Relaxed structures from a DFT study of Re on Cu's site at the 1/2⟨110⟩ edge dislocation in Cu (Fm-3m)

They can include metastable forms and reference structures, such as a clean host or a free molecule. Learned potentials proposed many of the starting structures, and made any amorphous part.

The defect in the dipole's cell (Cu743Re), relaxed in PBEsol with the first 500 atoms held:
744
Lattice="39.2928 0 0 0.0652 24.6673 2.1821 0 0 8.7284" pbc="T T T"
Cu 5.089 1.185 0.643
Cu 7.713 1.241 0.63
Cu 12.999 1.242 0.629
Cu 15.63 1.194 0.639
Cu 10.354 1.254 0.627
Cu 18.799 7.198 0.646
Cu 26.096 0.787 0.714
Cu 28.706 0.751 0.716
Cu 31.32 0.75 0.717
Cu 33.928 0.782 0.716
Cu 23.487 0.863 0.704
Cu 36.534 0.855 0.705
Cu 20.872 0.974 0.684
Cu 39.145 0.963 0.687
Cu 2.47 1.083 0.664
Cu 18.251 1.096 0.66
Cu 4.413 7.314 0.707
Cu 16.393 7.328 0.745
Cu 6.801 7.376 0.841
Cu 14.007 7.36 0.882
Cu 9.194 7.347 0.952
Cu 11.606 7.337 0.968
Cu 11.69 3.262 1.247
Cu 1.09 3.043 1.344
Cu 19.637 3.057 1.338
Cu 3.714 3.163 1.313
Cu 6.355 3.248 1.277
Cu 14.358 3.248 1.267
Cu 17.007 3.177 1.303
Cu 9.016 3.266 1.251
Cu 35.009 8.998 1.342
Cu 27.433 2.8 1.384
Cu 30.016 2.782 1.385
Cu 32.599 2.797 1.386
Cu 35.184 2.846 1.381
Cu 22.25 2.94 1.364
Cu 24.846 2.852 1.379
Cu 37.776 2.931 1.367
Cu 37.483 9.075 1.36
Cu 0.648 9.191 1.385
Cu 3.089 9.328 1.43
Cu 37.361 15.303 1.44
Cu 5.526 9.432 1.498
Cu 15.269 9.433 1.52
Cu 0.508 15.44 1.487
Cu 2.964 15.559 1.514
Cu 5.437 15.64 1.531
Cu 7.921 15.679 1.546
Cu 12.893 15.679 1.548
Cu 10.399 9.442 1.607
Cu 12.832 9.444 1.587
Cu 7.966 9.455 1.571
Cu 10.407 15.689 1.554
Cu 10.356 5.27 1.825
Cu 13.034 5.269 1.841
Cu 4.961 5.233 1.935
Cu 15.742 5.24 1.909
Cu 7.671 5.276 1.856
Cu 21.044 5.02 2.031
Cu 38.989 5.01 2.039
Cu 2.3 5.124 2.001
Cu 18.425 5.138 1.986
Cu 28.745 4.833 2.072
Cu 31.298 4.831 2.073
Cu 23.625 4.925 2.056
Cu 26.189 4.862 2.068
Cu 33.853 4.858 2.071
Cu 36.414 4.918 2.061
Cu 36.209 11.102 2.103
Cu 38.665 11.208 2.132
Cu 1.818 11.341 2.164
Cu 4.266 11.46 2.203
Cu 6.72 11.522 2.248
Cu 36.041 17.319 2.158
Cu 38.456 17.451 2.243
Cu 32.718 23.4 2.246
Cu 35.344 23.451 2.234
Cu 37.963 23.549 2.213
Cu 1.288 23.669 2.191
Cu 19.561 23.681 2.189
Cu 3.9 23.779 2.171
Cu 16.947 23.789 2.17
Cu 6.506 23.856 2.16
Cu 9.114 23.892 2.158
Cu 11.727 23.894 2.159
Cu 14.338 23.862 2.16
Cu 9.175 11.532 2.286
Cu 11.625 11.528 2.291
Cu 14.078 11.518 2.26
Cu 1.626 17.575 2.27
Cu 4.123 17.67 2.273
Cu 6.636 17.729 2.274
Cu 14.188 17.732 2.275
Cu 9.154 17.755 2.276
Cu 11.671 17.755 2.277
Cu 3.779 1.138 2.835
Cu 6.399 1.22 2.817
Cu 14.316 1.224 2.814
Cu 16.941 1.15 2.831
Cu 9.031 1.251 2.81
Cu 11.678 1.251 2.809
Cu 32.547 6.896 2.782
Cu 35.064 6.934 2.784
Cu 37.572 7.008 2.784
Cu 0.765 7.115 2.794
Cu 3.209 7.248 2.841
Cu 30.013 0.746 2.898
Cu 24.791 0.82 2.893
Cu 27.4 0.765 2.898
Cu 32.625 0.761 2.899
Cu 35.231 0.814 2.894
Cu 22.18 0.915 2.877
Cu 37.838 0.906 2.879
Cu 1.16 1.023 2.858
Cu 19.562 1.036 2.854
Cu 17.591 7.269 2.869
Cu 37.408 13.226 2.871
Cu 0.561 13.357 2.907
Cu 3.01 13.484 2.937
Cu 5.608 7.36 2.953
Cu 15.2 7.36 2.996
Cu 5.47 13.57 2.965
Cu 7.936 13.607 2.993
Cu 10.403 13.612 3.007
Cu 12.869 13.604 2.997
Cu 0.148 19.567 3.039
Cu 2.738 19.674 3.008
Cu 5.306 19.753 2.991
Cu 7.864 19.8 2.985
Cu 10.417 19.815 2.985
Cu 12.971 19.803 2.987
Cu 15.529 19.76 2.993
Cu 12.81 7.347 3.118
Cu 7.995 7.365 3.088
Cu 36.807 19.45 3.092
Cu 10.399 7.336 3.155
Cu 7.683 3.263 3.444
Cu 10.353 3.264 3.428
Cu 13.026 3.259 3.437
Cu 20.946 2.996 3.534
Cu 39.077 2.984 3.539
Cu 2.4 3.104 3.512
Cu 18.324 3.12 3.504
Cu 5.032 3.214 3.477
Cu 15.685 3.222 3.467
Cu 33.767 8.975 3.517
Cu 36.248 9.031 3.533
Cu 26.14 2.821 3.565
Cu 28.725 2.787 3.567
Cu 31.308 2.786 3.568
Cu 33.891 2.817 3.567
Cu 23.549 2.892 3.555
Cu 36.479 2.884 3.558
Cu 38.715 9.129 3.553
Cu 1.87 9.259 3.587
Cu 4.307 9.389 3.643
Cu 36.143 15.245 3.589
Cu 38.58 15.371 3.648
Cu 14.05 9.445 3.74
Cu 16.489 9.4 3.664
Cu 6.747 9.452 3.719
Cu 1.733 15.503 3.684
Cu 4.199 15.605 3.705
Cu 6.678 15.664 3.721
Cu 9.164 15.687 3.733
Cu 11.65 15.686 3.735
Cu 14.135 15.665 3.723
Cu 38.032 21.527 3.731
Cu 1.356 21.648 3.703
Cu 3.956 21.751 3.683
Cu 6.545 21.821 3.673
Cu 14.296 21.827 3.674
Cu 16.885 21.76 3.683
Cu 9.128 21.856 3.671
Cu 11.711 21.858 3.672
Cu 9.183 9.448 3.778
Cu 11.615 9.441 3.786
Cu 35.399 21.422 3.766
Cu 9.018 5.274 4.016
Cu 11.693 5.269 4.009
Cu 17.093 5.196 4.133
Cu 6.315 5.265 4.074
Cu 14.385 5.262 4.051
Cu 24.909 4.889 4.246
Cu 35.132 4.884 4.25
Cu 22.338 4.968 4.228
Cu 37.699 4.961 4.234
Cu 0.993 5.065 4.204
Cu 19.741 5.077 4.194
Cu 3.622 5.183 4.154
Cu 27.468 4.844 4.253
Cu 30.021 4.828 4.255
Cu 32.575 4.841 4.255
Cu 34.978 11.068 4.271
Cu 37.438 11.149 4.3
Cu 0.595 11.273 4.329
Cu 5.203 23.822 4.347
Cu 15.642 23.831 4.346
Cu 7.809 23.879 4.34
Cu 10.42 23.897 4.341
Cu 13.033 23.882 4.341
Cu 3.041 11.406 4.365
Cu 5.492 11.499 4.407
Cu 15.305 11.501 4.418
Cu 37.243 17.382 4.391
Cu 0.389 17.517 4.444
Cu 31.399 23.391 4.43
Cu 34.033 23.419 4.424
Cu 36.653 23.495 4.406
Cu 39.272 23.609 4.384
Cu 2.595 23.727 4.363
Cu 18.253 23.739 4.361
Cu 7.948 11.531 4.452
Cu 10.4 11.53 4.475
Cu 12.851 11.526 4.461
Cu 2.872 17.626 4.455
Cu 5.379 17.704 4.455
Cu 7.895 17.745 4.457
Cu 12.93 17.747 4.459
Cu 10.413 17.758 4.459
Cu 20.872 0.974 5.048
Cu 2.47 1.083 5.029
Cu 18.251 1.096 5.024
Cu 5.089 1.185 5.007
Cu 7.713 1.241 4.994
Cu 12.999 1.242 4.993
Cu 15.63 1.194 5.003
Cu 10.354 1.254 4.991
Cu 31.288 6.888 4.963
Cu 33.806 6.911 4.966
Cu 36.32 6.966 4.966
Cu 38.819 7.058 4.969
Cu 1.993 7.179 4.992
Cu 18.799 7.198 5.011
Cu 36.183 13.174 5.033
Cu 26.096 0.787 5.079
Cu 28.706 0.751 5.08
Cu 31.32 0.75 5.081
Cu 33.928 0.782 5.08
Cu 23.487 0.863 5.068
Cu 36.534 0.855 5.07
Cu 39.145 0.963 5.051
Cu 4.413 7.314 5.071
Cu 16.393 7.328 5.109
Cu 38.631 13.289 5.072
Cu 1.784 13.423 5.105
Cu 4.239 13.533 5.133
Cu 6.801 7.376 5.206
Cu 14.007 7.36 5.246
Cu 6.703 13.594 5.162
Cu 9.17 13.612 5.185
Cu 11.636 13.61 5.187
Cu 14.101 13.593 5.167
Cu 38.132 19.508 5.243
Cu 1.447 19.623 5.204
Cu 4.023 19.717 5.18
Cu 6.586 19.781 5.169
Cu 9.141 19.811 5.166
Cu 11.694 19.812 5.167
Cu 14.249 19.785 5.171
Cu 9.194 7.347 5.316
Cu 11.606 7.337 5.332
Cu 35.464 19.403 5.313
Cu 6.355 3.248 5.641
Cu 14.358 3.248 5.632
Cu 9.016 3.266 5.615
Cu 11.69 3.262 5.612
Cu 27.433 2.8 5.749
Cu 35.184 2.846 5.746
Cu 22.25 2.94 5.728
Cu 24.846 2.852 5.743
Cu 37.776 2.931 5.731
Cu 1.09 3.043 5.708
Cu 19.637 3.057 5.702
Cu 3.714 3.163 5.677
Cu 17.007 3.177 5.668
Cu 35.009 8.998 5.707
Cu 37.483 9.075 5.724
Cu 30.016 2.782 5.75
Cu 32.599 2.797 5.75
Cu 0.648 9.191 5.75
Cu 3.089 9.328 5.794
Cu 37.361 15.303 5.804
Cu 5.526 9.432 5.862
Cu 15.269 9.433 5.884
Cu 7.966 9.455 5.936
Cu 0.508 15.44 5.851
Cu 2.964 15.559 5.878
Cu 5.437 15.64 5.896
Cu 7.921 15.679 5.91
Cu 10.407 15.689 5.918
Cu 12.893 15.679 5.912
Cu 36.717 21.469 5.93
Cu 39.343 21.589 5.898
Cu 2.658 21.703 5.874
Cu 5.251 21.791 5.859
Cu 7.837 21.843 5.854
Cu 13.003 21.847 5.855
Cu 15.589 21.798 5.86
Cu 10.42 21.861 5.854
Cu 10.399 9.442 5.971
Cu 12.832 9.444 5.951
Cu 34.075 21.391 5.966
Cu 7.671 5.276 6.22
Cu 10.356 5.27 6.189
Cu 13.034 5.268 6.205
Cu 18.425 5.138 6.35
Cu 4.961 5.233 6.299
Cu 15.742 5.24 6.273
Cu 28.745 4.833 6.436
Cu 31.298 4.831 6.437
Cu 23.625 4.925 6.421
Cu 26.189 4.862 6.432
Cu 33.853 4.858 6.435
Cu 36.414 4.918 6.425
Cu 21.044 5.02 6.395
Cu 38.989 5.01 6.403
Cu 2.3 5.124 6.365
Cu 36.209 11.102 6.468
Cu 38.665 11.208 6.496
Cu 1.818 11.341 6.528
Cu 36.041 17.319 6.522
Cu 3.9 23.779 6.536
Cu 16.947 23.789 6.534
Cu 6.506 23.856 6.524
Cu 9.114 23.892 6.523
Cu 11.727 23.894 6.523
Cu 14.338 23.862 6.525
Cu 4.266 11.46 6.567
Cu 6.72 11.522 6.612
Cu 9.175 11.532 6.65
Cu 14.078 11.518 6.624
Cu 38.456 17.451 6.607
Cu 1.626 17.575 6.634
Cu 4.123 17.67 6.637
Cu 6.636 17.729 6.638
Cu 14.188 17.732 6.639
Cu 9.154 17.755 6.641
Cu 11.671 17.755 6.642
Cu 32.718 23.4 6.61
Cu 35.344 23.451 6.598
Cu 37.963 23.549 6.577
Cu 1.288 23.669 6.555
Cu 19.561 23.681 6.553
Cu 11.625 11.528 6.655
Cu 32.547 6.896 7.146
Cu 35.064 6.934 7.148
Cu 37.572 7.008 7.148
Cu 22.18 0.915 7.241
Cu 37.838 0.906 7.243
Cu 1.16 1.023 7.222
Cu 19.562 1.036 7.218
Cu 3.779 1.138 7.199
Cu 6.399 1.22 7.181
Cu 14.316 1.224 7.178
Cu 16.941 1.15 7.195
Cu 9.031 1.251 7.173
Cu 11.678 1.251 7.173
Cu 0.765 7.115 7.157
Cu 3.209 7.248 7.204
Cu 17.591 7.269 7.233
Cu 37.408 13.226 7.235
Cu 30.013 0.746 7.262
Cu 24.791 0.82 7.256
Cu 27.4 0.765 7.262
Cu 32.625 0.761 7.263
Cu 35.231 0.814 7.258
Cu 5.608 7.36 7.316
Cu 0.561 13.357 7.271
Cu 3.01 13.484 7.302
Cu 5.47 13.57 7.33
Cu 7.864 19.8 7.349
Cu 10.417 19.815 7.349
Cu 15.2 7.36 7.36
Cu 7.936 13.607 7.357
Cu 10.403 13.612 7.371
Cu 12.869 13.604 7.362
Cu 0.148 19.567 7.403
Cu 2.738 19.674 7.372
Cu 5.306 19.753 7.355
Cu 12.971 19.803 7.351
Cu 15.529 19.76 7.357
Cu 10.399 7.336 7.519
Cu 12.809 7.347 7.482
Cu 7.995 7.365 7.452
Cu 36.807 19.45 7.456
Cu 5.032 3.214 7.841
Cu 15.685 3.222 7.83
Cu 7.683 3.263 7.808
Cu 10.353 3.264 7.792
Cu 13.026 3.259 7.801
Cu 26.14 2.821 7.929
Cu 28.725 2.787 7.931
Cu 31.308 2.786 7.932
Cu 33.891 2.817 7.931
Cu 23.549 2.892 7.919
Cu 36.479 2.884 7.921
Cu 20.946 2.996 7.898
Cu 39.077 2.984 7.902
Cu 2.4 3.104 7.875
Cu 18.324 3.12 7.868
Cu 33.767 8.975 7.881
Cu 36.248 9.031 7.896
Cu 38.715 9.129 7.917
Cu 1.87 9.259 7.951
Cu 4.307 9.389 8.007
Cu 16.489 9.4 8.028
Cu 36.143 15.245 7.954
Cu 38.58 15.371 8.013
Cu 1.733 15.503 8.049
Cu 3.956 21.751 8.048
Cu 6.545 21.821 8.037
Cu 14.296 21.827 8.038
Cu 16.885 21.76 8.048
Cu 9.128 21.856 8.036
Cu 11.711 21.858 8.036
Cu 9.183 9.448 8.142
Cu 14.05 9.445 8.104
Cu 6.747 9.452 8.083
Cu 4.199 15.605 8.07
Cu 6.678 15.664 8.086
Cu 9.164 15.687 8.098
Cu 11.65 15.686 8.099
Cu 14.135 15.665 8.088
Cu 35.399 21.422 8.13
Cu 38.032 21.527 8.095
Cu 1.356 21.648 8.067
Cu 11.615 9.441 8.15
Cu 6.315 5.265 8.438
Cu 9.018 5.274 8.38
Cu 11.693 5.269 8.373
Cu 14.385 5.262 8.414
Cu 3.622 5.183 8.518
Cu 17.093 5.196 8.497
Cu 27.468 4.844 8.616
Cu 30.021 4.828 8.618
Cu 32.575 4.841 8.619
Cu 24.909 4.889 8.609
Cu 35.132 4.884 8.613
Cu 22.338 4.968 8.592
Cu 37.699 4.961 8.597
Cu 0.993 5.065 8.568
Cu 19.741 5.077 8.558
Cu 34.978 11.068 8.635
Cu 37.438 11.149 8.663
Cu 0.595 11.273 8.693
Cu 3.041 11.406 8.729
Cu 39.272 23.609 8.749
Cu 2.595 23.727 8.727
Cu 18.253 23.739 8.725
Cu 5.203 23.822 8.711
Cu 15.642 23.831 8.711
Cu 7.809 23.879 8.705
Cu 10.42 23.897 8.706
Cu 13.033 23.882 8.706
Cu 5.492 11.499 8.771
Cu 7.948 11.531 8.816
Cu 10.4 11.53 8.839
Cu 12.851 11.526 8.825
Cu 15.305 11.501 8.782
Cu 37.243 17.382 8.756
Cu 0.389 17.517 8.809
Cu 2.872 17.626 8.82
Cu 5.379 17.704 8.82
Cu 7.895 17.745 8.822
Cu 12.93 17.747 8.823
Cu 10.413 17.758 8.824
Cu 31.399 23.391 8.795
Cu 34.033 23.419 8.789
Cu 36.653 23.495 8.771
Cu 31.288 6.888 9.327
Cu 33.806 6.911 9.329
Cu 36.32 6.966 9.33
Cu 38.819 7.058 9.332
Cu 1.993 7.179 9.356
Cu 36.183 13.174 9.398
Cu 38.631 13.289 9.437
Cu 1.784 13.423 9.47
Cu 4.239 13.533 9.498
Cu 6.703 13.594 9.527
Cu 9.17 13.612 9.549
Cu 14.101 13.593 9.532
Cu 4.023 19.717 9.545
Cu 6.586 19.781 9.534
Cu 9.141 19.811 9.531
Cu 11.694 19.812 9.532
Cu 14.249 19.785 9.536
Cu 11.636 13.61 9.552
Cu 38.132 19.508 9.608
Cu 1.447 19.623 9.568
Cu 35.464 19.403 9.677
Cu 2.658 21.703 10.239
Cu 5.251 21.791 10.224
Cu 7.837 21.843 10.218
Cu 13.003 21.847 10.22
Cu 15.589 21.798 10.224
Cu 10.42 21.861 10.219
Cu 34.075 21.391 10.331
Cu 36.717 21.469 10.295
Cu 39.343 21.589 10.263
Cu 25.07 8.997 1.347
Cu 27.552 8.963 1.329
Cu 30.038 8.954 1.322
Cu 32.525 8.961 1.328
Cu 22.599 9.08 1.366
Cu 20.146 9.206 1.396
Cu 17.708 9.345 1.447
Re 25.177 15.223 1.362
Cu 34.93 15.207 1.37
Cu 22.689 15.313 1.434
Cu 20.268 15.451 1.48
Cu 15.367 15.644 1.532
Cu 17.83 15.569 1.511
Cu 28.857 17.31 1.914
Cu 31.264 17.301 1.919
Cu 26.463 17.313 2.011
Cu 33.657 17.27 2.021
Cu 26.347 11.044 2.079
Cu 28.812 11.033 2.053
Cu 31.279 11.03 2.054
Cu 33.745 11.046 2.074
Cu 23.881 11.101 2.11
Cu 21.428 11.218 2.135
Cu 24.045 17.361 2.147
Cu 18.981 11.355 2.17
Cu 16.532 11.467 2.211
Cu 21.638 17.464 2.235
Cu 27.433 23.408 2.247
Cu 30.08 23.394 2.25
Cu 24.802 23.46 2.235
Cu 22.181 23.56 2.212
Cu 19.186 17.587 2.267
Cu 16.696 17.679 2.274
Cu 24.998 6.937 2.785
Cu 27.512 6.898 2.782
Cu 30.03 6.885 2.78
Cu 22.495 7.016 2.788
Cu 20.019 7.129 2.805
Cu 25.143 13.127 2.841
Cu 27.602 13.117 2.786
Cu 30.052 13.115 2.764
Cu 32.504 13.112 2.784
Cu 34.958 13.138 2.828
Cu 22.686 13.234 2.872
Cu 20.241 13.369 2.904
Cu 17.79 13.493 2.936
Cu 15.332 13.572 2.97
Cu 20.691 19.581 3.046
Cu 18.099 19.685 3.012
Cu 23.326 19.48 3.109
Cu 26.043 19.403 3.189
Cu 28.729 19.376 3.227
Cu 31.408 19.372 3.225
Cu 34.108 19.376 3.174
Cu 23.833 9.036 3.539
Cu 26.31 8.979 3.521
Cu 28.795 8.957 3.506
Cu 31.28 8.956 3.506
Cu 26.419 15.202 3.541
Cu 28.85 15.206 3.457
Cu 31.275 15.198 3.463
Cu 33.706 15.191 3.513
Cu 21.37 9.14 3.561
Cu 18.926 9.277 3.601
Cu 23.945 15.26 3.6
Cu 21.505 15.384 3.638
Cu 19.067 15.514 3.683
Cu 16.609 15.612 3.704
Cu 22.1 21.548 3.737
Cu 19.487 21.66 3.705
Cu 24.745 21.435 3.773
Cu 27.407 21.396 3.803
Cu 30.074 21.38 3.812
Cu 32.747 21.38 3.799
Cu 27.651 17.298 4.135
Cu 30.06 17.311 4.088
Cu 32.464 17.285 4.141
Cu 27.578 11.041 4.245
Cu 30.044 11.033 4.232
Cu 32.512 11.035 4.243
Cu 25.113 11.067 4.283
Cu 22.655 11.16 4.303
Cu 20.205 11.288 4.332
Cu 25.253 17.298 4.255
Cu 34.849 17.279 4.274
Cu 17.757 11.418 4.37
Cu 22.852 17.398 4.378
Cu 20.418 17.528 4.439
Cu 26.116 23.431 4.422
Cu 28.755 23.397 4.432
Cu 23.492 23.507 4.406
Cu 20.867 23.624 4.386
Cu 17.943 17.638 4.455
Cu 15.442 17.71 4.457
Cu 26.255 6.914 4.965
Cu 28.771 6.889 4.963
Cu 23.744 6.972 4.967
Cu 21.252 7.068 4.975
Cu 26.373 13.125 4.995
Cu 28.827 13.117 4.951
Cu 31.278 13.111 4.951
Cu 33.73 13.119 4.986
Cu 23.913 13.182 5.038
Cu 21.463 13.299 5.068
Cu 19.015 13.434 5.102
Cu 16.562 13.539 5.135
Cu 19.39 19.636 5.21
Cu 16.811 19.728 5.183
Cu 24.683 19.414 5.325
Cu 22.003 19.522 5.254
Cu 27.392 19.38 5.394
Cu 30.073 19.376 5.415
Cu 32.753 19.369 5.389
Cu 30.058 15.203 5.634
Cu 25.071 8.998 5.714
Cu 27.552 8.967 5.694
Cu 30.038 8.955 5.685
Cu 32.525 8.961 5.692
Cu 22.6 9.085 5.73
Cu 25.18 15.217 5.727
Cu 27.634 15.199 5.668
Cu 32.489 15.191 5.662
Cu 34.925 15.207 5.734
Cu 20.146 9.207 5.759
Cu 17.707 9.343 5.811
Cu 22.723 15.312 5.787
Cu 20.293 15.449 5.844
Cu 15.373 15.644 5.897
Cu 17.841 15.568 5.874
Cu 23.423 21.48 5.933
Cu 20.794 21.598 5.902
Cu 18.183 21.715 5.875
Cu 26.072 21.409 5.965
Cu 28.738 21.382 5.991
Cu 31.413 21.379 5.991
Cu 28.849 17.305 6.278
Cu 31.263 17.302 6.283
Cu 28.814 11.032 6.418
Cu 31.28 11.029 6.416
Cu 33.746 11.045 6.439
Cu 26.347 11.052 6.445
Cu 26.448 17.289 6.364
Cu 33.656 17.27 6.385
Cu 23.882 11.109 6.474
Cu 21.425 11.216 6.5
Cu 18.979 11.354 6.531
Cu 24.057 17.327 6.495
Cu 16.531 11.467 6.576
Cu 21.646 17.458 6.597
Cu 19.189 17.586 6.632
Cu 16.696 17.678 6.638
Cu 27.433 23.408 6.61
Cu 30.076 23.39 6.613
Cu 24.803 23.459 6.6
Cu 22.181 23.56 6.577
Cu 24.998 6.935 7.15
Cu 27.512 6.897 7.145
Cu 30.031 6.883 7.143
Cu 27.606 13.114 7.146
Cu 30.056 13.111 7.127
Cu 32.505 13.111 7.147
Cu 22.495 7.015 7.151
Cu 20.018 7.127 7.167
Cu 25.143 13.142 7.191
Cu 34.958 13.138 7.192
Cu 22.68 13.228 7.229
Cu 20.235 13.365 7.265
Cu 17.788 13.492 7.301
Cu 15.331 13.572 7.333
Cu 20.696 19.576 7.412
Cu 18.099 19.685 7.376
Cu 26.042 19.4 7.538
Cu 34.108 19.376 7.537
Cu 23.341 19.459 7.468
Cu 28.734 19.376 7.59
Cu 31.411 19.372 7.591
Cu 28.851 15.2 7.826
Cu 31.275 15.197 7.819
Cu 28.799 8.95 7.869
Cu 23.833 9.034 7.901
Cu 26.311 8.976 7.883
Cu 31.282 8.955 7.869
Cu 21.366 9.132 7.924
Cu 23.938 15.25 7.912
Cu 26.413 15.202 7.854
Cu 33.706 15.19 7.878
Cu 18.925 9.277 7.964
Cu 21.504 15.376 8.004
Cu 19.067 15.513 8.04
Cu 16.609 15.611 8.068
Cu 24.746 21.433 8.134
Cu 22.108 21.537 8.098
Cu 19.488 21.658 8.068
Cu 27.405 21.392 8.165
Cu 30.075 21.381 8.175
Cu 32.747 21.38 8.163
Cu 30.058 17.308 8.448
Cu 27.651 17.303 8.49
Cu 32.464 17.283 8.507
Cu 27.585 11.027 8.607
Cu 30.048 11.029 8.596
Cu 32.512 11.035 8.608
Cu 25.114 11.062 8.638
Cu 25.254 17.315 8.606
Cu 34.849 17.278 8.638
Cu 22.647 11.143 8.665
Cu 20.202 11.284 8.697
Cu 17.757 11.418 8.735
Cu 22.854 17.384 8.737
Cu 20.87 23.62 8.747
Cu 20.423 17.524 8.802
Cu 17.945 17.637 8.817
Cu 15.443 17.71 8.821
Cu 26.115 23.428 8.787
Cu 28.754 23.396 8.796
Cu 23.492 23.504 8.77
Cu 26.255 6.913 9.329
Cu 28.771 6.888 9.328
Cu 23.744 6.971 9.331
Cu 21.252 7.066 9.34
Cu 26.385 13.102 9.343
Cu 28.834 13.11 9.315
Cu 31.28 13.11 9.315
Cu 33.731 13.118 9.351
Cu 23.899 13.155 9.387
Cu 21.455 13.293 9.431
Cu 19.014 13.434 9.466
Cu 16.562 13.539 9.499
Cu 16.812 19.727 9.548
Cu 22.01 19.517 9.617
Cu 19.392 19.635 9.571
Cu 24.689 19.427 9.69
Cu 27.401 19.392 9.756
Cu 30.07 19.375 9.777
Cu 32.753 19.368 9.754
Cu 27.663 15.201 10.022
Cu 30.081 15.202 9.998
Cu 32.499 15.19 10.027
Cu 18.184 21.714 10.238
Cu 26.074 21.408 10.335
Cu 23.424 21.481 10.298
Cu 20.794 21.6 10.264
Cu 28.745 21.392 10.357
Cu 31.411 21.378 10.354
